Relaxed structures from a DFT study of B substituting for Si at the Σ5 (310)[001] symmetric tilt grain boundary in fluorite CoSi2

They can include metastable forms and reference structures, such as a clean host or a free molecule. Learned potentials proposed many of the starting structures, and made any amorphous part.

A bicrystal and its third vector (BCo58Si115), relaxed in r2SCAN:
174
Lattice="10.6311 0 0.004 0 8.4046 0.006 0.0094 0.0176 24.7835" pbc="T T T"
Co 2.724 0.785 0.029
Si 3.656 7.072 0.005
Co 8.016 0.847 0.065
Si 0.061 6.968 0.957
Si 1.296 2.667 1.148
Si 9.298 2.703 1.144
Si 6.72 2.503 1.173
Si 3.936 2.69 1.153
Co 5.467 6.506 1.215
Co 7.831 4.404 1.833
Si 4.039 0.046 1.968
Si 6.634 0.032 1.979
Si 9.235 0.237 1.965
Si 1.42 0.258 1.955
Co 2.629 4.325 1.966
Co 5.313 1.776 2.719
Co 10.605 1.851 2.807
Si 1.36 5.997 2.813
Si 9.257 6.001 2.773
Si 3.975 5.969 2.878
Si 6.676 6.006 3.004
Si 9.233 3.53 3.612
Co 2.652 7.72 3.633
Si 1.341 3.508 3.658
Si 3.984 3.474 3.664
Si 6.61 3.486 3.654
Co 8.004 7.726 3.668
Co 10.597 5.192 4.431
Si 1.31 0.983 4.499
Si 3.996 0.982 4.492
Si 6.625 0.977 4.497
Si 9.308 1.003 4.517
Co 5.303 5.151 4.562
Co 2.663 2.647 5.338
Co 7.945 2.665 5.317
Si 1.314 6.866 5.323
Si 3.976 6.865 5.341
Si 9.307 6.873 5.341
Si 6.635 6.879 5.366
Si 1.324 4.362 6.119
Si 9.279 4.36 6.141
Co 10.62 0.134 6.194
Co 5.307 0.151 6.19
Si 3.968 4.324 6.21
Si 6.645 4.338 6.219
Si 1.322 1.817 7.011
Si 9.279 1.83 7.019
Co 2.637 6.03 7.018
Co 7.977 6.055 7.018
Si 3.972 1.816 7.058
Si 6.639 1.832 7.065
Co 0.007 3.53 7.791
Co 5.308 3.516 7.918
Si 1.307 7.705 7.869
Si 3.982 7.698 7.872
Si 6.625 7.71 7.887
Si 9.291 7.739 7.893
Si 9.343 5.234 8.64
Co 2.61 0.945 8.74
Si 1.303 5.213 8.671
Si 3.932 5.164 8.692
Si 6.683 5.18 8.683
Co 7.965 0.991 8.773
Si 1.314 2.679 9.466
Si 3.908 2.679 9.506
Si 9.312 2.699 9.468
Co 5.292 6.805 9.602
Co 10.633 6.949 9.633
Si 6.654 2.756 9.653
Co 8.133 4.412 10.343
Si 3.917 0.103 10.399
Si 6.581 0.112 10.353
Co 2.552 4.331 10.431
Si 1.309 0.318 10.563
Si 9.295 0.331 10.554
Si 1.519 6.289 11.095
Si 9.073 6.335 11.092
Co 5.165 1.818 11.166
Si 6.641 5.896 11.173
Si 3.959 5.993 11.162
Co 0.003 2.153 11.277
Co 10.6 4.858 11.748
Co 6.585 3.62 12.228
Si 4.134 3.66 12.222
Si 8.88 3.342 12.324
B 4.036 0.756 12.379
Si 7.005 1.38 12.394
Si 1.584 3.397 12.394
Co 2.782 7.616 12.427
Co 7.865 7.685 12.436
Si 0.016 1.455 13.332
Si 1.319 5.748 13.492
Si 6.695 5.746 13.548
Si 9.342 5.78 13.501
Co 5.148 1.86 13.561
Si 3.947 5.876 13.572
Co 2.762 4.021 14.212
Co 8.03 4.107 14.332
Si 1.458 8.216 14.314
Si 9.212 8.206 14.317
Si 3.995 8.399 14.337
Si 6.594 8.38 14.369
Co 0.043 6.607 15.145
Co 5.321 6.65 15.117
Si 1.381 2.431 15.169
Si 9.297 2.447 15.19
Si 6.645 2.478 15.224
Si 3.978 2.441 15.357
Co 2.66 0.72 16.038
Co 7.984 0.735 16.006
Si 1.394 4.921 15.991
Si 4.011 4.948 16.032
Si 9.314 4.941 16.023
Si 6.668 4.96 16.044
Co 0.044 3.255 16.821
Si 9.335 7.463 16.849
Co 5.338 3.296 16.93
Si 1.338 7.445 16.865
Si 4.023 7.463 16.881
Si 6.646 7.461 16.868
Si 1.348 1.572 17.711
Si 4.011 1.572 17.738
Si 6.663 1.588 17.708
Si 9.322 1.583 17.693
Co 2.688 5.783 17.694
Co 7.99 5.803 17.706
Si 1.359 4.089 18.526
Si 9.316 4.087 18.502
Co 0.022 8.302 18.537
Si 4.001 4.114 18.588
Si 6.672 4.129 18.579
Co 5.343 8.298 18.573
Co 2.675 2.405 19.396
Co 7.992 2.423 19.393
Si 1.358 6.615 19.389
Si 4.005 6.618 19.431
Si 6.681 6.63 19.428
Si 9.326 6.621 19.387
Si 1.372 0.704 20.214
Si 9.318 0.739 20.185
Si 6.66 0.755 20.25
Co 10.632 4.909 20.185
Si 4.028 0.752 20.264
Co 5.331 4.934 20.295
Si 1.295 3.195 21.032
Si 9.346 3.211 21.053
Si 3.943 3.281 21.077
Si 6.71 3.282 21.08
Co 2.687 7.477 21.138
Co 8.048 7.505 21.125
Si 1.337 5.78 21.814
Co 0.014 1.4 21.921
Si 6.751 5.747 21.862
Si 9.348 5.763 21.88
Co 5.333 1.662 22.002
Si 3.977 5.697 22.019
Co 2.473 4.077 22.744
Si 4.046 8.35 22.748
Si 6.673 8.352 22.717
Co 8.094 4.093 22.818
Si 1.371 8.158 22.942
Si 9.367 8.144 22.951
Si 1.418 2.21 23.484
Si 9.271 2.225 23.476
Si 6.75 2.386 23.549
Co 5.466 6.599 23.508
Si 3.953 2.572 23.557
Co 0.095 6.325 23.668
Co 10.624 3.773 24.341
Si 6.396 4.674 24.59
Co 4.058 4.825 24.607
Si 8.886 5.342 24.711
Si 1.817 5.188 24.76
Si 7.263 7.187 24.759
